Relaxed crystal structures

CsPdF4 (P4/mbm), relaxed in r2SCAN:
{"group": "P4/mbm", "cell": {"a": 5.685, "c": 6.428}, "sites": [["Cs", "2c", 0, 0.5, 0.5], ["Pd", "2a", 0, 0, 0], ["F", "4e", 0, 0, 0.299], ["F", "4g", 0.188, 0.688, 0]]}

CsNiF4 (Pbam), relaxed in r2SCAN:
{"group": "Pbam", "cell": {"a": 5.367, "b": 5.437, "c": 6.315}, "sites": [["Cs", "2a", 0, 0, 0], ["Ni", "2d", 0, 0.5, 0.5], ["F", "4f", 0, 0.5, 0.217], ["F", "4h", 0.2146, 0.1884, 0.5]]}

AgPdF4 (P21/c), relaxed in r2SCAN:
{"group": "P2_1/c", "cell": {"a": 5.633, "b": 5.347, "c": 5.35, "beta": 94.3}, "sites": [["Pd", "2a", 0, 0, 0], ["Ag", "2d", 0.5, 0, 0.5], ["F", "4e", 0.1399, 0.3322, 0.2103], ["F", "4e", 0.3092, -0.1433, 0.1131]]}
